Relaxed surfaces of TiNbZnCuGa4 (P4/mmm)

Miller indices refer to the conventional cell with roughly a = 3.9 Å, c = 7.6 Å. A slab's termination, or an adsorbate's site, needn't be the most stable one. Unless it was free, the lattice is the bulk crystal's, which may come from another functional.

A (112) slab (5 Cu, 20 Ga, 5 Nb, 5 Ti and 5 Zn atoms), relaxed in r2SCAN:
40
Lattice="5.5573 0 0 0 9.4482 0 0 0 23.7864" pbc="T T F"
Ga 1.357 3.768 7.159
Ga 4.201 3.768 7.159
Zn 2.779 6.158 7.159
Ga 1.398 8.549 7.196
Ga 4.159 8.549 7.196
Cu 0 1.484 7.325
Ti 0 6.173 7.54
Nb 2.779 1.442 7.562
Ga 1.369 2.218 9.614
Ga 4.188 2.218 9.614
Zn 0 4.537 9.617
Ga 1.42 6.968 9.606
Ga 4.138 6.968 9.606
Cu 2.779 9.236 9.621
Nb 0 9.305 9.635
Ti 2.779 4.587 9.713
Ga 1.38 0.518 11.862
Ga 4.177 0.518 11.862
Ti 0 2.911 11.893
Zn 2.779 2.911 11.893
Ga 1.38 5.304 11.925
Ga 4.177 5.304 11.925
Cu 0 7.635 11.893
Nb 2.779 7.635 11.893
Ti 2.779 1.234 14.074
Zn 0 1.284 14.17
Ga 1.369 3.604 14.172
Ga 4.188 3.604 14.172
Nb 0 5.965 14.151
Cu 2.779 6.034 14.165
Ga 1.42 8.302 14.18
Ga 4.138 8.302 14.18
Nb 2.779 4.38 16.225
Ti 0 9.097 16.246
Cu 0 4.338 16.461
Ga 1.357 2.054 16.628
Ga 4.201 2.054 16.628
Ga 1.398 6.721 16.591
Ga 4.159 6.721 16.591
Zn 2.779 9.112 16.628

A (100) slab (3 Cu, 12 Ga, 3 Nb, 3 Ti and 3 Zn atoms), relaxed in r2SCAN with the first 8 atoms held:
24
Lattice="3.9296 0 0 0 7.641 0 0 0 24.604" pbc="T T F"
Ti 0 0 11.32
Ga 1.965 1.925 11.32
Nb 0 3.821 11.32
Ga 1.965 5.716 11.32
Zn 1.965 0 13.284
Ga 0 1.925 13.284
Cu 1.965 3.821 13.284
Ga 0 5.716 13.284
Ga 1.965 1.922 7.212
Ga 1.965 5.719 7.212
Ti 0 0 7.499
Nb 0 3.821 7.477
Zn 1.965 0 9.34
Ga 0 1.935 9.332
Cu 1.965 3.821 9.332
Ga 0 5.706 9.332
Ti 0 0 15.2
Nb 0 3.821 15.183
Ga 1.965 1.914 15.366
Ga 1.965 5.727 15.366
Cu 1.965 3.821 17.181
Zn 1.965 0 17.307
Ga 0 1.983 17.34
Ga 0 5.658 17.34

A (113) slab (12 Cu, 48 Ga, 12 Nb, 12 Ti and 12 Zn atoms), relaxed in r2SCAN:
96
Lattice="5.5573 0 0 0 22.6162 0 0 0 26.0454" pbc="T T F"
Zn 2.779 0.245 7.349
Ti 0 0.146 7.581
Ga 1.373 2.488 7.732
Ga 4.184 2.488 7.732
Ga 1.33 13.909 7.92
Ga 4.227 13.909 7.92
Cu 2.779 16.089 8.218
Cu 0 4.72 8.283
Nb 2.779 4.646 8.548
Nb 0 16.08 8.471
Ga 1.44 18.349 8.497
Ga 4.118 18.349 8.497
Ga 1.354 6.973 8.583
Ga 4.203 6.973 8.583
Zn 0 20.498 9.027
Zn 2.779 9.259 9.063
Ti 2.779 20.665 9.276
Ti 0 9.222 9.428
Ga 1.365 11.53 9.496
Ga 4.192 11.53 9.496
Ga 1.398 0.362 9.76
Ga 4.159 0.362 9.76
Nb 2.779 13.868 10.141
Cu 2.779 2.576 10.215
Cu 0 13.883 10.227
Nb 0 2.649 10.261
Ga 1.417 16.249 10.638
Ga 4.14 16.249 10.638
Ga 1.366 4.955 10.71
Ga 4.191 4.955 10.71
Zn 2.779 18.554 11.053
Zn 0 7.216 11.158
Ti 2.779 7.231 11.246
Ti 0 18.533 11.181
Ga 1.416 9.553 11.636
Ga 4.141 9.553 11.636
Ga 1.366 20.854 11.578
Ga 4.192 20.854 11.578
Cu 2.779 11.798 11.954
Nb 2.779 0.522 12.105
Cu 0 0.556 12.106
Nb 0 11.818 12.061
Ga 1.397 14.111 12.475
Ga 4.161 14.111 12.475
Ga 1.389 2.841 12.561
Ga 4.168 2.841 12.561
Zn 0 16.459 12.98
Ti 2.779 16.458 12.972
Ti 0 5.177 13.073
Zn 2.779 5.175 13.065
Ga 1.39 18.793 13.484
Ga 4.168 18.793 13.484
Ga 1.382 7.523 13.57
Ga 4.175 7.523 13.57
Nb 0 21.112 13.94
Cu 2.779 21.079 13.939
Nb 2.779 9.817 13.984
Cu 0 9.837 14.092
Ga 1.362 12.082 14.41
Ga 4.195 12.082 14.41
Ga 1.413 0.78 14.467
Ga 4.144 0.78 14.467
Ti 0 14.403 14.8
Ti 2.779 3.101 14.864
Zn 2.779 14.418 14.888
Zn 0 3.08 14.993
Ga 1.412 16.679 15.335
Ga 4.145 16.679 15.335
Ga 1.361 5.386 15.407
Ga 4.196 5.386 15.407
Cu 2.779 7.752 15.819
Nb 2.779 18.986 15.785
Cu 0 19.059 15.83
Nb 0 7.766 15.904
Ga 1.38 21.272 16.286
Ga 4.177 21.272 16.286
Ga 1.413 10.104 16.549
Ga 4.144 10.104 16.549
Ti 2.779 12.412 16.617
Ti 0 0.969 16.77
Zn 2.779 1.136 17.018
Zn 0 12.375 16.983
Ga 1.339 3.286 17.549
Ga 4.218 3.286 17.549
Ga 1.424 14.661 17.463
Ga 4.133 14.661 17.463
Nb 0 16.988 17.497
Nb 2.779 5.554 17.574
Cu 0 5.546 17.828
Cu 2.779 16.915 17.763
Ga 1.448 7.726 18.125
Ga 4.109 7.726 18.125
Ga 1.405 19.146 18.313
Ga 4.152 19.146 18.313
Ti 2.779 21.488 18.464
Zn 0 21.389 18.697

A (111) slab (8 Cu, 32 Ga, 8 Nb, 8 Ti and 8 Zn atoms), relaxed in r2SCAN:
64
Lattice="5.5573 0 0 0 16.2611 0 0 0 25.2254" pbc="T T F"
Cu 2.779 3.247 7.548
Nb 0 3.418 7.57
Ga 1.373 1.153 7.919
Ga 4.184 1.153 7.919
Ga 1.388 9.315 8.114
Ga 4.169 9.315 8.114
Zn 2.779 7.131 8.418
Zn 0 15.187 8.489
Ti 0 7.149 8.858
Ti 2.779 15.322 8.881
Ga 1.396 13.006 9.108
Ga 4.161 13.006 9.108
Ga 1.44 4.916 9.176
Ga 4.117 4.916 9.176
Cu 2.779 10.872 9.513
Cu 0 2.579 10.018
Nb 0 10.782 9.98
Nb 2.779 2.623 10.089
Ga 1.362 0.386 10.682
Ga 4.195 0.386 10.682
Ga 1.406 8.52 10.664
Ga 4.151 8.52 10.664
Zn 0 6.21 11.326
Ti 2.779 6.222 11.275
Zn 2.779 14.342 11.308
Ti 0 14.409 11.389
Ga 1.394 12.103 11.848
Ga 4.163 12.103 11.848
Ga 1.376 3.94 11.935
Ga 4.181 3.94 11.935
Cu 0 9.833 12.548
Nb 2.779 9.845 12.556
Nb 0 1.668 12.67
Cu 2.779 1.68 12.677
Ga 1.403 7.573 13.291
Ga 4.155 7.573 13.291
Ga 1.385 15.672 13.377
Ga 4.173 15.672 13.377
Ti 2.779 13.365 13.836
Zn 2.779 5.303 13.9
Zn 0 13.432 13.917
Ti 0 5.291 13.951
Ga 1.417 11.127 14.544
Ga 4.141 11.127 14.544
Ga 1.373 2.992 14.561
Ga 4.185 2.992 14.561
Nb 0 8.89 15.136
Nb 2.779 0.731 15.246
Cu 2.779 8.934 15.207
Cu 0 0.641 15.713
Ga 1.339 6.597 16.05
Ga 4.219 6.597 16.05
Ga 1.382 14.768 16.117
Ga 4.175 14.768 16.117
Ti 0 12.452 16.344
Ti 2.779 4.364 16.368
Zn 2.779 12.587 16.737
Zn 0 4.382 16.807
Ga 1.39 2.198 17.111
Ga 4.167 2.198 17.111
Ga 1.405 10.36 17.306
Ga 4.152 10.36 17.306
Nb 2.779 8.095 17.656
Cu 0 8.266 17.677
